Relaxed structures from a DFT study of Al(C2H5)2(EtCp) adsorbed on Al-terminated RuAl(100)

They can include metastable forms and reference structures, such as a clean host or a free molecule. Learned potentials proposed many of the starting structures, and made any amorphous part.

A slab (Al73C11H19Ru54), relaxed in rev-vdW-DF2 with the first 72 atoms held:
157
Lattice="12.6974 0 0 0 12.6974 0 0 0 27.5" pbc="T T F"
Al 0 0 6
Al 4.233 0 6
Al 8.465 0 6
Al 2.116 2.116 6
Al 6.349 2.116 6
Al 10.581 2.116 6
Al 0 4.233 6
Al 4.233 4.233 6
Al 8.465 4.233 6
Al 2.116 6.349 6
Al 6.349 6.349 6
Al 10.581 6.349 6
Al 0 8.465 6
Al 4.233 8.465 6
Al 8.465 8.465 6
Al 2.116 10.581 6
Al 6.349 10.581 6
Al 10.581 10.581 6
Ru 2.116 0 7.496
Ru 6.349 0 7.496
Ru 10.581 0 7.496
Ru 0 2.116 7.496
Ru 4.233 2.116 7.496
Ru 8.465 2.116 7.496
Ru 2.116 4.233 7.496
Ru 6.349 4.233 7.496
Ru 10.581 4.233 7.496
Ru 0 6.349 7.496
Ru 4.233 6.349 7.496
Ru 8.465 6.349 7.496
Ru 2.116 8.465 7.496
Ru 6.349 8.465 7.496
Ru 10.581 8.465 7.496
Ru 0 10.581 7.496
Ru 4.233 10.581 7.496
Ru 8.465 10.581 7.496
Al 0 0 8.993
Al 4.233 0 8.993
Al 8.465 0 8.993
Al 2.116 2.116 8.993
Al 6.349 2.116 8.993
Al 10.581 2.116 8.993
Al 0 4.233 8.993
Al 4.233 4.233 8.993
Al 8.465 4.233 8.993
Al 2.116 6.349 8.993
Al 6.349 6.349 8.993
Al 10.581 6.349 8.993
Al 0 8.465 8.993
Al 4.233 8.465 8.993
Al 8.465 8.465 8.993
Al 2.116 10.581 8.993
Al 6.349 10.581 8.993
Al 10.581 10.581 8.993
Ru 2.116 0 10.489
Ru 6.349 0 10.489
Ru 10.581 0 10.489
Ru 0 2.116 10.489
Ru 4.233 2.116 10.489
Ru 8.465 2.116 10.489
Ru 2.116 4.233 10.489
Ru 6.349 4.233 10.489
Ru 10.581 4.233 10.489
Ru 0 6.349 10.489
Ru 4.233 6.349 10.489
Ru 8.465 6.349 10.489
Ru 2.116 8.465 10.489
Ru 6.349 8.465 10.489
Ru 10.581 8.465 10.489
Ru 0 10.581 10.489
Ru 4.233 10.581 10.489
Ru 8.465 10.581 10.489
Al 12.689 4.23 11.948
Al 2.119 6.353 11.95
Al -0.001 8.465 11.949
Al 6.346 10.565 11.943
Al 10.586 10.583 11.947
Al 0.009 0.005 11.962
Al 8.474 0.009 11.95
Al 2.106 2.11 11.953
Al 10.58 2.115 11.963
Al 6.371 2.15 11.989
Al 4.261 4.248 11.969
Al 8.438 4.236 11.993
Al 6.354 6.316 12.002
Al 10.569 6.347 11.958
Al 8.464 8.449 11.953
Al 4.233 8.471 11.955
Al 2.117 10.587 11.956
Al 4.22 12.688 11.957
Ru 4.251 2.107 13.434
Ru 2.143 0.014 13.542
Ru 0.019 2.119 13.549
Ru 8.448 2.121 13.543
Ru 2.1 4.231 13.496
Ru 10.583 4.231 13.518
Ru 0.001 6.352 13.532
Ru 4.241 6.352 13.518
Ru 2.107 8.469 13.515
Ru 6.348 8.461 13.521
Ru 10.587 8.469 13.514
Ru 0.002 10.582 13.525
Ru 4.23 10.613 13.527
Ru 8.471 10.574 13.507
Ru 6.33 12.683 13.458
Ru 10.589 12.691 13.525
Ru 8.445 6.335 13.56
Ru 6.356 4.224 13.809
Al 4.223 8.493 14.739
Al 6.348 10.596 14.747
Al 8.438 12.694 14.737
Al 0.025 0.002 14.774
Al 2.19 2.126 14.809
Al 10.579 2.108 14.76
Al 4.148 4.194 14.766
Al 12.691 4.236 14.772
Al 2.137 6.345 14.761
Al 10.569 6.356 14.762
Al 8.472 8.459 14.755
Al 12.696 8.469 14.775
Al 2.123 10.595 14.77
Al 10.58 10.581 14.773
Al 8.553 4.213 14.892
Al 4.25 0.037 14.987
Al 6.307 1.955 14.96
Al 6.323 6.461 14.97
Al 6.402 4.318 16.467
C 4.495 0.745 16.918
C 5.729 1.72 16.939
H 9.217 4.589 16.891
H 5.154 6.992 17.078
C 6.128 6.476 17.165
H 7.186 8.386 17.204
C 3.363 1.62 17.31
H 8.844 2.026 17.306
C 8.296 4.153 17.349
H 2.891 4.857 17.394
H 2.347 1.238 17.465
H 6.559 1.289 17.518
C 5.217 3.058 17.54
H 0.908 3.27 17.462
C 3.732 2.904 17.611
H 4.598 12.585 17.614
H 8.197 7.017 17.7
C 7.178 7.43 17.757
C 8.702 2.841 18.035
H 5.888 5.733 17.96
C 2.855 4.01 18.113
H 8.102 4.917 18.127
C 1.4 3.638 18.379
H 9.644 2.951 18.598
H 5.58 3.267 18.577
H 7.932 2.506 18.746
H 0.831 4.51 18.735
H 6.976 7.678 18.813
H 3.315 4.415 19.036
H 1.319 2.844 19.137

A slab (Al73C11H19Ru54), relaxed in rev-vdW-DF2 with the first 72 atoms held:
157
Lattice="12.6974 0 0 0 12.6974 0 0 0 27.5" pbc="T T F"
Al 0 0 6
Al 4.233 0 6
Al 8.465 0 6
Al 2.116 2.116 6
Al 6.349 2.116 6
Al 10.581 2.116 6
Al 0 4.233 6
Al 4.233 4.233 6
Al 8.465 4.233 6
Al 2.116 6.349 6
Al 6.349 6.349 6
Al 10.581 6.349 6
Al 0 8.465 6
Al 4.233 8.465 6
Al 8.465 8.465 6
Al 2.116 10.581 6
Al 6.349 10.581 6
Al 10.581 10.581 6
Ru 2.116 0 7.496
Ru 6.349 0 7.496
Ru 10.581 0 7.496
Ru 0 2.116 7.496
Ru 4.233 2.116 7.496
Ru 8.465 2.116 7.496
Ru 2.116 4.233 7.496
Ru 6.349 4.233 7.496
Ru 10.581 4.233 7.496
Ru 0 6.349 7.496
Ru 4.233 6.349 7.496
Ru 8.465 6.349 7.496
Ru 2.116 8.465 7.496
Ru 6.349 8.465 7.496
Ru 10.581 8.465 7.496
Ru 0 10.581 7.496
Ru 4.233 10.581 7.496
Ru 8.465 10.581 7.496
Al 0 0 8.993
Al 4.233 0 8.993
Al 8.465 0 8.993
Al 2.116 2.116 8.993
Al 6.349 2.116 8.993
Al 10.581 2.116 8.993
Al 0 4.233 8.993
Al 4.233 4.233 8.993
Al 8.465 4.233 8.993
Al 2.116 6.349 8.993
Al 6.349 6.349 8.993
Al 10.581 6.349 8.993
Al 0 8.465 8.993
Al 4.233 8.465 8.993
Al 8.465 8.465 8.993
Al 2.116 10.581 8.993
Al 6.349 10.581 8.993
Al 10.581 10.581 8.993
Ru 2.116 0 10.489
Ru 6.349 0 10.489
Ru 10.581 0 10.489
Ru 0 2.116 10.489
Ru 4.233 2.116 10.489
Ru 8.465 2.116 10.489
Ru 2.116 4.233 10.489
Ru 6.349 4.233 10.489
Ru 10.581 4.233 10.489
Ru 0 6.349 10.489
Ru 4.233 6.349 10.489
Ru 8.465 6.349 10.489
Ru 2.116 8.465 10.489
Ru 6.349 8.465 10.489
Ru 10.581 8.465 10.489
Ru 0 10.581 10.489
Ru 4.233 10.581 10.489
Ru 8.465 10.581 10.489
Al 8.468 4.23 11.946
Al 2.075 10.58 11.941
Al 4.233 0.031 11.96
Al 2.122 2.115 11.96
Al 6.343 2.122 11.953
Al 10.582 2.114 11.952
Al 0.002 4.234 11.952
Al 4.232 4.233 11.97
Al 6.341 6.343 11.953
Al 2.122 6.353 11.963
Al 10.584 6.351 11.951
Al 4.231 8.431 11.958
Al 0.004 8.466 11.961
Al 8.475 8.489 11.974
Al 6.39 10.584 11.973
Al 10.558 10.582 11.983
Al 0 12.696 11.959
Al 8.474 12.672 11.98
Ru 4.193 10.578 13.367
Ru 6.354 0.003 13.482
Ru 10.569 0.001 13.536
Ru 0.002 2.118 13.512
Ru 8.469 2.123 13.515
Ru 2.117 4.234 13.534
Ru 6.354 4.232 13.523
Ru 10.587 4.234 13.533
Ru 0.003 6.349 13.517
Ru 8.47 6.335 13.509
Ru 6.35 8.468 13.477
Ru 10.574 8.463 13.533
Ru 0.021 10.581 13.528
Ru 2.14 12.682 13.537
Ru 4.232 2.089 13.559
Ru 4.234 6.375 13.563
Ru 2.146 8.485 13.55
Ru 8.418 10.583 13.854
Al 0.013 0.004 14.76
Al 2.117 2.098 14.775
Al 6.348 2.097 14.763
Al 10.591 2.114 14.773
Al 0.005 4.233 14.776
Al 4.239 4.231 14.768
Al 8.465 4.229 14.773
Al 2.118 6.368 14.778
Al 6.351 6.369 14.761
Al 10.59 6.352 14.775
Al 8.439 8.37 14.815
Al 0.016 8.464 14.768
Al 6.108 10.59 14.819
Al 10.655 10.579 14.789
Al 8.445 0.094 14.856
Al 4.284 8.541 14.939
Al 2.175 10.588 14.86
Al 4.27 12.616 14.929
Al 7.939 10.626 16.543
C 4.642 9.357 16.873
C 5.579 10.624 16.887
C 4.584 11.861 16.884
H 8.493 0.626 17.019
H 8.381 8.041 17.165
C 3.278 11.247 17.23
C 3.326 9.875 17.271
H 10.696 11.943 17.342
H 5.924 0.782 17.422
H 5.014 8.512 17.476
H 2.482 9.236 17.542
H 2.401 11.842 17.505
C 8.534 12.323 17.513
C 8.513 9.037 17.65
H 4.221 1.139 17.673
C 4.977 0.339 17.79
H 9.611 9.131 17.754
H 6.087 10.629 17.877
C 9.936 12.148 18.119
H 7.787 12.446 18.319
H 10.276 0.351 18.659
H 9.963 11.307 18.828
H 6.78 8.757 18.974
C 7.862 8.955 19.042
C 5.109 0.012 19.283
H 5.869 11.937 19.476
H 7.982 9.899 19.598
H 8.3 8.155 19.662
H 4.156 12.334 19.686
H 5.395 0.907 19.857

A slab (Al73C11H19Ru54), relaxed in rev-vdW-DF2 with the first 72 atoms held:
157
Lattice="12.6974 0 0 0 12.6974 0 0 0 27.5" pbc="T T F"
Al 0 0 6
Al 4.233 0 6
Al 8.465 0 6
Al 2.116 2.116 6
Al 6.349 2.116 6
Al 10.581 2.116 6
Al 0 4.233 6
Al 4.233 4.233 6
Al 8.465 4.233 6
Al 2.116 6.349 6
Al 6.349 6.349 6
Al 10.581 6.349 6
Al 0 8.465 6
Al 4.233 8.465 6
Al 8.465 8.465 6
Al 2.116 10.581 6
Al 6.349 10.581 6
Al 10.581 10.581 6
Ru 2.116 0 7.496
Ru 6.349 0 7.496
Ru 10.581 0 7.496
Ru 0 2.116 7.496
Ru 4.233 2.116 7.496
Ru 8.465 2.116 7.496
Ru 2.116 4.233 7.496
Ru 6.349 4.233 7.496
Ru 10.581 4.233 7.496
Ru 0 6.349 7.496
Ru 4.233 6.349 7.496
Ru 8.465 6.349 7.496
Ru 2.116 8.465 7.496
Ru 6.349 8.465 7.496
Ru 10.581 8.465 7.496
Ru 0 10.581 7.496
Ru 4.233 10.581 7.496
Ru 8.465 10.581 7.496
Al 0 0 8.993
Al 4.233 0 8.993
Al 8.465 0 8.993
Al 2.116 2.116 8.993
Al 6.349 2.116 8.993
Al 10.581 2.116 8.993
Al 0 4.233 8.993
Al 4.233 4.233 8.993
Al 8.465 4.233 8.993
Al 2.116 6.349 8.993
Al 6.349 6.349 8.993
Al 10.581 6.349 8.993
Al 0 8.465 8.993
Al 4.233 8.465 8.993
Al 8.465 8.465 8.993
Al 2.116 10.581 8.993
Al 6.349 10.581 8.993
Al 10.581 10.581 8.993
Ru 2.116 0 10.489
Ru 6.349 0 10.489
Ru 10.581 0 10.489
Ru 0 2.116 10.489
Ru 4.233 2.116 10.489
Ru 8.465 2.116 10.489
Ru 2.116 4.233 10.489
Ru 6.349 4.233 10.489
Ru 10.581 4.233 10.489
Ru 0 6.349 10.489
Ru 4.233 6.349 10.489
Ru 8.465 6.349 10.489
Ru 2.116 8.465 10.489
Ru 6.349 8.465 10.489
Ru 10.581 8.465 10.489
Ru 0 10.581 10.489
Ru 4.233 10.581 10.489
Ru 8.465 10.581 10.489
Al 12.692 0.002 11.949
Al 8.48 4.23 11.943
Al 8.463 8.469 11.947
Al 2.119 10.572 11.949
Al 10.581 10.581 11.949
Al 8.459 0 11.956
Al 2.101 2.146 11.969
Al 6.358 2.104 11.957
Al 10.575 2.116 11.954
Al 0.032 4.237 12.002
Al 4.198 4.255 11.989
Al 2.113 6.322 11.993
Al 10.597 6.348 11.953
Al 6.34 6.357 11.951
Al 0.002 8.453 11.958
Al 4.234 8.464 11.963
Al 6.343 10.589 11.962
Al 4.239 12.686 11.953
Ru 4.241 2.134 13.434
Ru 6.334 0.026 13.542
Ru 8.433 2.113 13.527
Ru 12.693 2.124 13.518
Ru 6.362 4.213 13.46
Ru 10.584 4.231 13.52
Ru 4.228 6.331 13.544
Ru 8.472 6.355 13.507
Ru 2.118 8.467 13.518
Ru 6.354 8.473 13.526
Ru 10.577 8.47 13.514
Ru 8.464 10.582 13.524
Ru 12.695 10.582 13.533
Ru 2.118 12.681 13.492
Ru 10.577 12.688 13.516
Ru 0.013 6.329 13.56
Ru 4.229 10.601 13.552
Ru 2.124 4.24 13.808
Al 10.553 2.107 14.739
Al 8.45 4.231 14.746
Al 6.352 6.321 14.738
Al 0.004 0.02 14.76
Al 8.451 0.007 14.769
Al 4.22 0.074 14.812
Al 2.154 2.031 14.764
Al 10.587 6.355 14.755
Al 4.24 8.461 14.76
Al 8.465 8.463 14.773
Al 12.69 8.452 14.762
Al 2.114 10.578 14.778
Al 6.349 10.606 14.773
Al 10.578 10.58 14.775
Al 2.135 6.437 14.89
Al 6.313 2.132 14.986
Al 4.392 4.187 14.961
Al 12.584 4.206 14.97
Al 2.03 4.284 16.465
C 5.602 2.367 16.915
C 4.625 3.6 16.94
H 1.775 7.098 16.893
H 12.049 3.038 17.083
C 12.561 4.015 17.162
H 10.647 5.066 17.207
C 4.72 1.235 17.296
H 4.327 6.707 17.326
H 5.086 0.211 17.446
H 1.498 0.706 17.375
C 2.197 6.173 17.355
C 3.284 3.088 17.538
H 5.055 4.427 17.522
C 3.435 1.603 17.596
H 6.454 2.465 17.617
H 12.017 6.086 17.687
C 11.607 5.066 17.754
H 0.611 3.782 17.954
C 2.355 0.684 18.082
H 1.425 5.988 18.127
C 3.508 6.564 18.05
H 2.728 12.342 18.075
H 3.079 3.455 18.572
H 3.402 7.502 18.621
H 11.368 4.87 18.813
H 3.835 5.787 18.756
C 1.832 1.044 19.48
H 1.374 2.044 19.49
H 1.069 0.324 19.805
H 2.648 1.04 20.218

A slab (Al73C11H19Ru54), relaxed in rev-vdW-DF2 with the first 72 atoms held:
157
Lattice="12.6974 0 0 0 12.6974 0 0 0 27.5" pbc="T T F"
Al 0 0 6
Al 4.233 0 6
Al 8.465 0 6
Al 2.116 2.116 6
Al 6.349 2.116 6
Al 10.581 2.116 6
Al 0 4.233 6
Al 4.233 4.233 6
Al 8.465 4.233 6
Al 2.116 6.349 6
Al 6.349 6.349 6
Al 10.581 6.349 6
Al 0 8.465 6
Al 4.233 8.465 6
Al 8.465 8.465 6
Al 2.116 10.581 6
Al 6.349 10.581 6
Al 10.581 10.581 6
Ru 2.116 0 7.496
Ru 6.349 0 7.496
Ru 10.581 0 7.496
Ru 0 2.116 7.496
Ru 4.233 2.116 7.496
Ru 8.465 2.116 7.496
Ru 2.116 4.233 7.496
Ru 6.349 4.233 7.496
Ru 10.581 4.233 7.496
Ru 0 6.349 7.496
Ru 4.233 6.349 7.496
Ru 8.465 6.349 7.496
Ru 2.116 8.465 7.496
Ru 6.349 8.465 7.496
Ru 10.581 8.465 7.496
Ru 0 10.581 7.496
Ru 4.233 10.581 7.496
Ru 8.465 10.581 7.496
Al 0 0 8.993
Al 4.233 0 8.993
Al 8.465 0 8.993
Al 2.116 2.116 8.993
Al 6.349 2.116 8.993
Al 10.581 2.116 8.993
Al 0 4.233 8.993
Al 4.233 4.233 8.993
Al 8.465 4.233 8.993
Al 2.116 6.349 8.993
Al 6.349 6.349 8.993
Al 10.581 6.349 8.993
Al 0 8.465 8.993
Al 4.233 8.465 8.993
Al 8.465 8.465 8.993
Al 2.116 10.581 8.993
Al 6.349 10.581 8.993
Al 10.581 10.581 8.993
Ru 2.116 0 10.489
Ru 6.349 0 10.489
Ru 10.581 0 10.489
Ru 0 2.116 10.489
Ru 4.233 2.116 10.489
Ru 8.465 2.116 10.489
Ru 2.116 4.233 10.489
Ru 6.349 4.233 10.489
Ru 10.581 4.233 10.489
Ru 0 6.349 10.489
Ru 4.233 6.349 10.489
Ru 8.465 6.349 10.489
Ru 2.116 8.465 10.489
Ru 6.349 8.465 10.489
Ru 10.581 8.465 10.489
Ru 0 10.581 10.489
Ru 4.233 10.581 10.489
Ru 8.465 10.581 10.489
Al 0 0.001 11.941
Al 8.463 0 11.947
Al 6.346 2.115 11.948
Al 6.351 6.349 11.942
Al 4.233 8.467 11.939
Al 8.472 8.465 11.95
Al 2.118 10.582 11.943
Al 6.347 10.583 11.949
Al 4.233 0 11.951
Al 2.119 2.128 11.954
Al 10.58 2.128 11.953
Al 4.221 4.228 11.953
Al 8.478 4.233 11.953
Al 0.001 4.264 12.001
Al 2.085 6.335 11.985
Al 10.614 6.346 11.999
Al 12.686 8.435 11.978
Al 10.578 10.573 11.95
Ru 6.347 0 13.53
Ru 0.001 2.104 13.501
Ru 4.236 2.115 13.519
Ru 8.457 2.113 13.507
Ru 6.348 4.231 13.52
Ru 4.244 6.347 13.499
Ru 8.454 6.349 13.509
Ru 2.107 8.45 13.482
Ru 6.342 8.467 13.516
Ru 10.59 8.451 13.539
Ru 4.23 10.582 13.521
Ru 8.462 10.589 13.512
Ru 12.694 10.597 13.503
Ru 2.116 12.691 13.523
Ru 10.579 12.691 13.524
Ru 10.601 4.25 13.56
Ru 2.104 4.25 13.561
Ru 0.002 6.338 13.964
Al 10.567 2.115 14.746
Al 4.216 8.467 14.737
Al 8.455 8.481 14.745
Al 2.116 10.559 14.747
Al -0.001 0.009 14.769
Al 4.229 0 14.773
Al 8.464 0.003 14.771
Al 2.125 2.109 14.753
Al 6.349 2.118 14.773
Al 4.231 4.233 14.768
Al 8.469 4.225 14.753
Al 6.349 6.35 14.766
Al 0.024 8.583 14.824
Al 6.346 10.578 14.769
Al 10.575 10.568 14.769
Al 0.019 4.069 14.925
Al 2.251 6.385 14.889
Al 10.431 6.359 14.919
Al 12.453 6.079 16.55
H 12.226 3.18 16.822
H 9.714 7.1 16.785
H 2.146 3.618 17.285
C 12.688 4.081 17.282
H 9.548 4.402 17.306
C 10.45 6.417 17.262
H 4.003 8.12 17.317
C 2.933 8.001 17.512
H 11.45 9.199 17.612
H 2.236 10.126 17.616
C 2.288 6.792 17.724
C 1.996 9.064 17.688
H 0.143 11.283 17.663
H 2.77 5.819 17.791
C 1.286 3.632 17.977
C 9.664 5.29 17.954
C 0.88 7.07 18.03
H 10.844 7.104 18.032
C 0.758 8.534 18.025
H 11.929 4.293 18.056
H 8.653 5.617 18.247
H 1.187 2.617 18.396
C 12.228 9.322 18.392
C 12.477 10.816 18.593
H 1.55 4.298 18.812
H 10.164 4.944 18.872
H 0.413 6.521 18.863
H 11.549 11.329 18.88
H 11.785 8.893 19.31
H 0.531 10.995 19.377
